Relaxed structures from a DFT study of the reaction GeH4(g) + H* → GeH3* + H2(g) (exchange with a surface group; the molecule's Ge atom gives one of its own H atoms to the leaving group, and takes the surface's) at a surface Ge atom next to Ge on H-covered Si(001)-2×1

They can include metastable forms and reference structures, such as a clean host or a free molecule. Learned potentials proposed many of the starting structures, and made any amorphous part.

A slab (Ge2H48Si110), relaxed in r2SCAN+rVV10 with the first 64 atoms held:
160
Lattice="15.3748 0 0 0 15.3748 0 0 0 30" pbc="T T F"
H 1.922 0.789 6
H 5.766 0.789 6
H 9.609 0.789 6
H 13.453 0.789 6
H 1.922 3.055 6
H 5.766 3.055 6
H 9.609 3.055 6
H 13.453 3.055 6
H 1.922 4.633 6
H 5.766 4.633 6
H 9.609 4.633 6
H 13.453 4.633 6
H 1.922 6.899 6
H 5.766 6.899 6
H 9.609 6.899 6
H 13.453 6.899 6
H 1.922 8.476 6
H 5.766 8.476 6
H 9.609 8.476 6
H 13.453 8.476 6
H 1.922 10.742 6
H 5.766 10.742 6
H 9.609 10.742 6
H 13.453 10.742 6
H 1.922 12.32 6
H 5.766 12.32 6
H 9.609 12.32 6
H 13.453 12.32 6
H 1.922 14.586 6
H 5.766 14.586 6
H 9.609 14.586 6
H 13.453 14.586 6
Si 1.922 1.922 6.968
Si 5.766 1.922 6.968
Si 9.609 1.922 6.968
Si 13.453 1.922 6.968
Si 1.922 5.766 6.968
Si 5.766 5.766 6.968
Si 9.609 5.766 6.968
Si 13.453 5.766 6.968
Si 1.922 9.609 6.968
Si 5.766 9.609 6.968
Si 9.609 9.609 6.968
Si 13.453 9.609 6.968
Si 1.922 13.453 6.968
Si 5.766 13.453 6.968
Si 9.609 13.453 6.968
Si 13.453 13.453 6.968
Si 0 1.922 8.327
Si 3.844 1.922 8.327
Si 7.687 1.922 8.327
Si 11.531 1.922 8.327
Si 0 5.766 8.327
Si 3.844 5.766 8.327
Si 7.687 5.766 8.327
Si 11.531 5.766 8.327
Si 0 9.609 8.327
Si 3.844 9.609 8.327
Si 7.687 9.609 8.327
Si 11.531 9.609 8.327
Si 0 13.453 8.327
Si 3.844 13.453 8.327
Si 7.687 13.453 8.327
Si 11.531 13.453 8.327
Si 3.876 0 9.683
Si 7.654 0 9.683
Si 11.565 0 9.683
Si 15.342 0 9.683
Si 3.876 3.843 9.683
Si 7.655 3.844 9.684
Si 11.563 3.843 9.684
Si 15.343 3.843 9.683
Si 3.878 7.687 9.685
Si 7.656 7.687 9.686
Si 11.562 7.687 9.686
Si 15.341 7.687 9.685
Si 3.876 11.532 9.683
Si 7.655 11.531 9.684
Si 11.563 11.531 9.684
Si 15.343 11.532 9.683
Si 1.922 0 10.958
Si 9.609 0 10.955
Si 1.922 3.843 10.958
Si 9.609 3.844 10.96
Si 1.922 7.687 10.958
Si 9.609 7.687 10.966
Si 1.922 11.531 10.958
Si 9.609 11.53 10.96
Si 5.765 0 11.125
Si 13.454 0 11.124
Si 5.764 3.841 11.123
Si 13.454 3.842 11.123
Si 5.767 7.687 11.128
Si 13.451 7.687 11.128
Si 5.764 11.533 11.123
Si 13.454 11.533 11.123
Si 1.922 1.922 12.274
Si 9.609 1.92 12.272
Si 1.922 5.765 12.274
Si 9.609 5.763 12.281
Si 1.922 9.609 12.273
Si 9.609 9.611 12.282
Si 1.922 13.453 12.274
Si 9.609 13.454 12.272
Si 5.765 1.921 12.526
Si 13.454 1.921 12.526
Si 5.763 5.761 12.526
Si 13.455 5.761 12.526
Si 5.763 9.614 12.526
Si 13.455 9.614 12.526
Si 5.765 13.454 12.526
Si 13.454 13.454 12.526
Si 0.109 1.921 13.767
Si 3.734 1.922 13.767
Si 7.796 1.916 13.765
Si 11.422 1.916 13.764
Si 7.79 5.74 13.766
Si 11.428 5.74 13.766
Si 0.11 5.764 13.767
Si 3.734 5.764 13.767
Si 0.11 9.61 13.767
Si 3.734 9.61 13.767
Si 7.79 9.634 13.767
Si 11.428 9.634 13.767
Si 0.109 13.453 13.767
Si 3.734 13.453 13.767
Si 7.796 13.459 13.764
Si 11.422 13.459 13.764
Si 0.718 0 14.987
Si 3.126 0 14.987
Si 8.405 0 14.986
Si 10.813 0 14.986
Si 0.717 3.843 14.987
Si 3.126 3.843 14.987
Si 8.405 3.829 14.99
Si 10.814 3.829 14.99
Si 0.717 7.687 14.986
Si 3.126 7.687 14.986
Ge 8.364 7.687 15.03
Ge 10.854 7.687 15.03
Si 0.718 11.531 14.987
Si 3.126 11.532 14.987
Si 8.405 11.546 14.99
Si 10.813 11.546 14.99
H 0.182 0 16.38
H 3.661 0.001 16.381
H 7.868 -0.001 16.379
H 11.35 0 16.379
H 0.181 3.843 16.38
H 3.662 3.843 16.381
H 7.867 3.829 16.383
H 11.352 3.83 16.383
H 0.182 7.687 16.38
H 3.661 7.688 16.38
H 0.182 11.531 16.381
H 3.662 11.532 16.381
H 7.867 11.546 16.383
H 11.351 11.546 16.383
H 7.805 7.686 16.461
H 11.413 7.687 16.461

A slab (Ge3H52Si110), relaxed in r2SCAN+rVV10 with the first 64 atoms held:
165
Lattice="15.3748 0 0 0 15.3748 0 0 0 30" pbc="T T F"
H 1.922 0.789 6
H 5.766 0.789 6
H 9.609 0.789 6
H 13.453 0.789 6
H 1.922 3.055 6
H 5.766 3.055 6
H 9.609 3.055 6
H 13.453 3.055 6
H 1.922 4.633 6
H 5.766 4.633 6
H 9.609 4.633 6
H 13.453 4.633 6
H 1.922 6.899 6
H 5.766 6.899 6
H 9.609 6.899 6
H 13.453 6.899 6
H 1.922 8.476 6
H 5.766 8.476 6
H 9.609 8.476 6
H 13.453 8.476 6
H 1.922 10.742 6
H 5.766 10.742 6
H 9.609 10.742 6
H 13.453 10.742 6
H 1.922 12.32 6
H 5.766 12.32 6
H 9.609 12.32 6
H 13.453 12.32 6
H 1.922 14.586 6
H 5.766 14.586 6
H 9.609 14.586 6
H 13.453 14.586 6
Si 1.922 1.922 6.968
Si 5.766 1.922 6.968
Si 9.609 1.922 6.968
Si 13.453 1.922 6.968
Si 1.922 5.766 6.968
Si 5.766 5.766 6.968
Si 9.609 5.766 6.968
Si 13.453 5.766 6.968
Si 1.922 9.609 6.968
Si 5.766 9.609 6.968
Si 9.609 9.609 6.968
Si 13.453 9.609 6.968
Si 1.922 13.453 6.968
Si 5.766 13.453 6.968
Si 9.609 13.453 6.968
Si 13.453 13.453 6.968
Si 0 1.922 8.327
Si 3.844 1.922 8.327
Si 7.687 1.922 8.327
Si 11.531 1.922 8.327
Si 0 5.766 8.327
Si 3.844 5.766 8.327
Si 7.687 5.766 8.327
Si 11.531 5.766 8.327
Si 0 9.609 8.327
Si 3.844 9.609 8.327
Si 7.687 9.609 8.327
Si 11.531 9.609 8.327
Si 0 13.453 8.327
Si 3.844 13.453 8.327
Si 7.687 13.453 8.327
Si 11.531 13.453 8.327
Si 3.877 0 9.684
Si 7.653 0 9.683
Si 11.564 0.001 9.682
Si 15.343 0.001 9.682
Si 3.876 3.843 9.682
Si 7.655 3.843 9.684
Si 11.564 3.843 9.683
Si 15.343 3.843 9.682
Si 3.879 7.688 9.687
Si 7.656 7.688 9.688
Si 11.561 7.688 9.686
Si 15.342 7.688 9.685
Si 3.876 11.531 9.684
Si 7.654 11.531 9.685
Si 11.562 11.531 9.684
Si 15.344 11.532 9.683
Si 1.922 0 10.957
Si 9.61 0.001 10.954
Si 1.922 3.843 10.957
Si 9.61 3.843 10.958
Si 1.923 7.688 10.959
Si 9.608 7.689 10.967
Si 1.922 11.53 10.959
Si 9.608 11.528 10.962
Si 5.765 -0.001 11.126
Si 13.454 0.002 11.121
Si 5.764 3.841 11.123
Si 13.455 3.841 11.121
Si 5.768 7.69 11.133
Si 13.451 7.686 11.125
Si 5.764 11.531 11.127
Si 13.454 11.533 11.121
Si 1.922 1.922 12.274
Si 9.609 1.92 12.272
Si 1.921 5.765 12.273
Si 9.611 5.762 12.279
Si 1.924 9.609 12.278
Si 9.605 9.611 12.287
Si 1.921 13.454 12.273
Si 9.61 13.455 12.27
Si 5.765 1.92 12.527
Si 13.454 1.921 12.525
Si 5.763 5.761 12.526
Si 13.456 5.759 12.523
Si 5.763 9.615 12.537
Si 13.455 9.612 12.52
Si 5.764 13.452 12.528
Si 13.454 13.457 12.519
Si 0.109 1.922 13.766
Si 3.734 1.921 13.768
Si 7.797 1.915 13.765
Si 11.423 1.916 13.763
Si 7.793 5.738 13.763
Si 11.43 5.739 13.763
Si 0.109 5.763 13.765
Si 3.732 5.764 13.767
Si 0.106 9.608 13.763
Si 3.732 9.611 13.78
Si 7.79 9.634 13.783
Si 11.431 9.632 13.763
Si 0.106 13.456 13.762
Si 3.732 13.453 13.768
Si 7.799 13.46 13.763
Si 11.426 13.462 13.759
Si 0.716 0 14.985
Si 3.124 0 14.987
Si 8.407 0 14.987
Si 10.815 0 14.985
Si 0.716 3.843 14.987
Si 3.124 3.843 14.987
Si 8.406 3.829 14.989
Si 10.815 3.829 14.989
Si 0.712 7.686 14.984
Si 3.119 7.683 14.988
Ge 8.372 7.679 15.032
Ge 10.86 7.685 15.028
Si 0.703 11.533 14.98
Si 3.107 11.536 14.987
Si 10.827 11.547 14.984
Si 8.421 11.553 14.99
H 3.659 -0.001 16.381
H 0.179 3.843 16.38
H 3.66 3.844 16.381
H 7.868 3.832 16.382
H 11.354 3.83 16.381
H 0.174 7.685 16.377
H 3.646 7.67 16.385
H 5.774 9.729 16.388
H 0.168 11.533 16.374
H 11.364 11.548 16.376
H 3.614 11.553 16.39
H 7.91 11.578 16.391
H 0.178 15.373 16.378
H 7.87 15.372 16.38
H 11.354 15.373 16.377
H 7.824 7.653 16.465
H 11.42 7.685 16.458
Ge 5.824 9.974 17.892
H 5.682 11.462 18.168
H 7.157 9.481 18.434
H 4.685 9.217 18.558

A slab (Ge3H52Si110), relaxed in r2SCAN+rVV10 with the first 64 atoms held:
165
Lattice="15.3748 0 0 0 15.3748 0 0 0 30" pbc="T T F"
H 1.922 0.789 6
H 5.766 0.789 6
H 9.609 0.789 6
H 13.453 0.789 6
H 1.922 3.055 6
H 5.766 3.055 6
H 9.609 3.055 6
H 13.453 3.055 6
H 1.922 4.633 6
H 5.766 4.633 6
H 9.609 4.633 6
H 13.453 4.633 6
H 1.922 6.899 6
H 5.766 6.899 6
H 9.609 6.899 6
H 13.453 6.899 6
H 1.922 8.476 6
H 5.766 8.476 6
H 9.609 8.476 6
H 13.453 8.476 6
H 1.922 10.742 6
H 5.766 10.742 6
H 9.609 10.742 6
H 13.453 10.742 6
H 1.922 12.32 6
H 5.766 12.32 6
H 9.609 12.32 6
H 13.453 12.32 6
H 1.922 14.586 6
H 5.766 14.586 6
H 9.609 14.586 6
H 13.453 14.586 6
Si 1.922 1.922 6.968
Si 5.766 1.922 6.968
Si 9.609 1.922 6.968
Si 13.453 1.922 6.968
Si 1.922 5.766 6.968
Si 5.766 5.766 6.968
Si 9.609 5.766 6.968
Si 13.453 5.766 6.968
Si 1.922 9.609 6.968
Si 5.766 9.609 6.968
Si 9.609 9.609 6.968
Si 13.453 9.609 6.968
Si 1.922 13.453 6.968
Si 5.766 13.453 6.968
Si 9.609 13.453 6.968
Si 13.453 13.453 6.968
Si 0 1.922 8.327
Si 3.844 1.922 8.327
Si 7.687 1.922 8.327
Si 11.531 1.922 8.327
Si 0 5.766 8.327
Si 3.844 5.766 8.327
Si 7.687 5.766 8.327
Si 11.531 5.766 8.327
Si 0 9.609 8.327
Si 3.844 9.609 8.327
Si 7.687 9.609 8.327
Si 11.531 9.609 8.327
Si 0 13.453 8.327
Si 3.844 13.453 8.327
Si 7.687 13.453 8.327
Si 11.531 13.453 8.327
Si 3.876 0 9.683
Si 7.654 0 9.683
Si 11.565 0 9.682
Si 15.343 0 9.683
Si 3.875 3.843 9.682
Si 7.655 3.843 9.683
Si 11.564 3.843 9.683
Si 15.343 3.843 9.683
Si 3.878 7.688 9.686
Si 7.657 7.688 9.687
Si 11.562 7.688 9.687
Si 15.34 7.688 9.686
Si 3.876 11.531 9.683
Si 7.656 11.531 9.685
Si 11.563 11.531 9.685
Si 15.342 11.532 9.683
Si 1.922 0 10.958
Si 9.61 0.001 10.953
Si 1.922 3.843 10.958
Si 9.61 3.843 10.957
Si 1.922 7.687 10.958
Si 9.609 7.689 10.968
Si 1.922 11.531 10.958
Si 9.61 11.528 10.961
Si 5.764 0 11.124
Si 13.454 0 11.124
Si 5.764 3.841 11.122
Si 13.455 3.841 11.123
Si 5.768 7.688 11.129
Si 13.45 7.688 11.13
Si 5.764 11.532 11.123
Si 13.454 11.532 11.124
Si 1.922 1.922 12.274
Si 9.609 1.92 12.271
Si 1.922 5.765 12.274
Si 9.61 5.762 12.277
Si 1.921 9.609 12.274
Si 9.609 9.612 12.289
Si 1.922 13.453 12.274
Si 9.61 13.456 12.268
Si 5.764 1.921 12.526
Si 13.454 1.921 12.526
Si 5.762 5.76 12.523
Si 13.456 5.761 12.525
Si 5.764 9.614 12.529
Si 13.453 9.614 12.53
Si 5.764 13.454 12.525
Si 13.454 13.454 12.525
Si 0.109 1.921 13.767
Si 3.734 1.921 13.767
Si 7.796 1.916 13.764
Si 11.422 1.916 13.764
Si 7.79 5.737 13.759
Si 11.428 5.739 13.763
Si 0.11 5.764 13.768
Si 3.734 5.764 13.767
Si 0.109 9.609 13.768
Si 3.734 9.61 13.768
Si 7.789 9.636 13.775
Si 11.427 9.634 13.776
Si 0.109 13.452 13.767
Si 3.734 13.452 13.767
Si 7.797 13.46 13.759
Si 11.422 13.459 13.761
Si 0.718 0 14.986
Si 3.126 0 14.986
Si 8.405 -0.001 14.984
Si 10.813 -0.001 14.985
Si 0.718 3.843 14.988
Si 3.126 3.843 14.987
Si 8.405 3.829 14.988
Si 10.813 3.829 14.989
Si 0.718 7.687 14.987
Si 3.127 7.687 14.986
Ge 8.362 7.68 15.026
Ge 10.853 7.681 15.034
Si 0.718 11.531 14.988
Si 3.126 11.532 14.988
Si 8.404 11.553 14.993
Si 10.814 11.551 14.994
H 0.182 -0.001 16.38
H 3.662 0 16.38
H 0.182 3.842 16.382
H 3.661 3.843 16.381
H 7.866 3.833 16.381
H 11.351 3.831 16.382
H 0.182 7.685 16.381
H 3.662 7.687 16.38
H 0.182 11.531 16.381
H 3.662 11.532 16.382
H 7.856 11.574 16.381
H 11.361 11.565 16.383
H 7.867 15.371 16.377
H 11.351 15.372 16.377
H 7.787 7.656 16.45
H 11.415 7.668 16.463
H 9.724 9.712 17.544
H 7.486 9.573 18.606
Ge 8.967 9.285 18.794
H 9.176 7.796 19.018
H 9.493 10.063 19.991

A slab (Ge3H50Si110), relaxed in r2SCAN+rVV10 with the first 64 atoms held:
163
Lattice="15.3748 0 0 0 15.3748 0 0 0 30" pbc="T T F"
H 1.922 0.789 6
H 5.766 0.789 6
H 9.609 0.789 6
H 13.453 0.789 6
H 1.922 3.055 6
H 5.766 3.055 6
H 9.609 3.055 6
H 13.453 3.055 6
H 1.922 4.633 6
H 5.766 4.633 6
H 9.609 4.633 6
H 13.453 4.633 6
H 1.922 6.899 6
H 5.766 6.899 6
H 9.609 6.899 6
H 13.453 6.899 6
H 1.922 8.476 6
H 5.766 8.476 6
H 9.609 8.476 6
H 13.453 8.476 6
H 1.922 10.742 6
H 5.766 10.742 6
H 9.609 10.742 6
H 13.453 10.742 6
H 1.922 12.32 6
H 5.766 12.32 6
H 9.609 12.32 6
H 13.453 12.32 6
H 1.922 14.586 6
H 5.766 14.586 6
H 9.609 14.586 6
H 13.453 14.586 6
Si 1.922 1.922 6.968
Si 5.766 1.922 6.968
Si 9.609 1.922 6.968
Si 13.453 1.922 6.968
Si 1.922 5.766 6.968
Si 5.766 5.766 6.968
Si 9.609 5.766 6.968
Si 13.453 5.766 6.968
Si 1.922 9.609 6.968
Si 5.766 9.609 6.968
Si 9.609 9.609 6.968
Si 13.453 9.609 6.968
Si 1.922 13.453 6.968
Si 5.766 13.453 6.968
Si 9.609 13.453 6.968
Si 13.453 13.453 6.968
Si 0 1.922 8.327
Si 3.844 1.922 8.327
Si 7.687 1.922 8.327
Si 11.531 1.922 8.327
Si 0 5.766 8.327
Si 3.844 5.766 8.327
Si 7.687 5.766 8.327
Si 11.531 5.766 8.327
Si 0 9.609 8.327
Si 3.844 9.609 8.327
Si 7.687 9.609 8.327
Si 11.531 9.609 8.327
Si 0 13.453 8.327
Si 3.844 13.453 8.327
Si 7.687 13.453 8.327
Si 11.531 13.453 8.327
Si 3.876 0 9.683
Si 7.654 0 9.683
Si 11.565 0 9.683
Si 15.342 0 9.684
Si 3.876 3.843 9.683
Si 7.655 3.844 9.684
Si 11.563 3.843 9.683
Si 15.343 3.843 9.683
Si 3.877 7.687 9.685
Si 7.656 7.687 9.687
Si 11.562 7.687 9.686
Si 15.341 7.687 9.685
Si 3.876 11.532 9.683
Si 7.655 11.531 9.684
Si 11.564 11.532 9.683
Si 15.343 11.532 9.682
Si 1.922 0 10.958
Si 9.609 0 10.955
Si 1.922 3.844 10.958
Si 9.609 3.844 10.959
Si 1.922 7.687 10.959
Si 9.609 7.687 10.966
Si 1.922 11.531 10.958
Si 9.61 11.531 10.958
Si 5.764 0 11.124
Si 13.453 0 11.125
Si 5.764 3.842 11.124
Si 13.454 3.84 11.122
Si 5.767 7.687 11.129
Si 13.451 7.687 11.128
Si 5.764 11.533 11.124
Si 13.454 11.534 11.122
Si 1.922 1.922 12.274
Si 9.609 1.921 12.272
Si 1.922 5.765 12.274
Si 9.609 5.763 12.28
Si 1.922 9.609 12.274
Si 9.61 9.612 12.28
Si 1.922 13.453 12.274
Si 9.609 13.454 12.272
Si 5.764 1.921 12.526
Si 13.453 1.921 12.527
Si 5.763 5.762 12.528
Si 13.455 5.759 12.524
Si 5.763 9.613 12.527
Si 13.455 9.616 12.524
Si 5.764 13.454 12.526
Si 13.453 13.454 12.527
Si 0.109 1.922 13.767
Si 3.734 1.922 13.768
Si 7.796 1.916 13.764
Si 11.421 1.916 13.766
Si 7.792 5.743 13.765
Si 11.428 5.738 13.764
Si 0.108 5.763 13.766
Si 3.733 5.765 13.77
Si 0.108 9.611 13.765
Si 3.733 9.61 13.77
Si 7.792 9.631 13.765
Si 11.428 9.637 13.765
Si 0.109 13.453 13.768
Si 3.734 13.453 13.768
Si 7.796 13.458 13.763
Si 11.421 13.459 13.765
Si 0.717 0 14.987
Si 3.126 0 14.987
Si 8.404 0 14.986
Si 10.812 0 14.987
Si 0.717 3.843 14.987
Si 3.125 3.843 14.989
Si 8.403 3.83 14.99
Si 10.812 3.829 14.991
Si 0.711 7.687 14.982
Si 3.118 7.687 14.986
Ge 8.36 7.687 15.044
Ge 10.854 7.687 15.022
Si 0.717 11.531 14.987
Si 3.126 11.532 14.988
Si 8.403 11.545 14.989
Si 10.811 11.546 14.991
H 0.182 0 16.381
H 3.661 0.001 16.381
H 7.867 -0.001 16.379
H 11.349 0 16.38
H 0.18 3.844 16.381
H 3.661 3.843 16.382
H 7.864 3.827 16.382
H 11.35 3.832 16.384
H 0.177 7.687 16.377
H 3.639 7.688 16.385
H 0.181 11.53 16.381
H 3.662 11.532 16.382
H 7.863 11.549 16.381
H 11.349 11.544 16.384
H 11.407 7.688 16.456
H 6.026 7.692 17.35
Ge 7.552 7.698 17.318
H 8.056 8.949 18.031
H 8.07 6.468 18.058
